Relaxed structures from a DFT study of the Al-rich antiphase boundary on (1 0 0) with displacement vector 1/2[1 -1 1] in CsCl-type OsAl

They can include metastable forms and reference structures, such as a clean host or a free molecule. Learned potentials proposed many of the starting structures, and made any amorphous part.

The faulted cell (Al14Os12), relaxed in r2SCAN:
{"group": "C2/m", "cell": {"a": 4.239, "b": 4.239, "c": 19.44, "beta": 96.26}, "sites": [["Al", "2a", 0, 0, 0], ["Al", "4i", 0.0776, 0, 0.1553], ["Al", "4i", 0.1551, 0, 0.3104], ["Al", "4i", 0.2291, 0, 0.4582], ["Os", "4i", 0.0386, 0.5, 0.0773], ["Os", "4i", 0.1162, 0.5, 0.2326], ["Os", "4i", 0.195, 0.5, 0.3901]]}
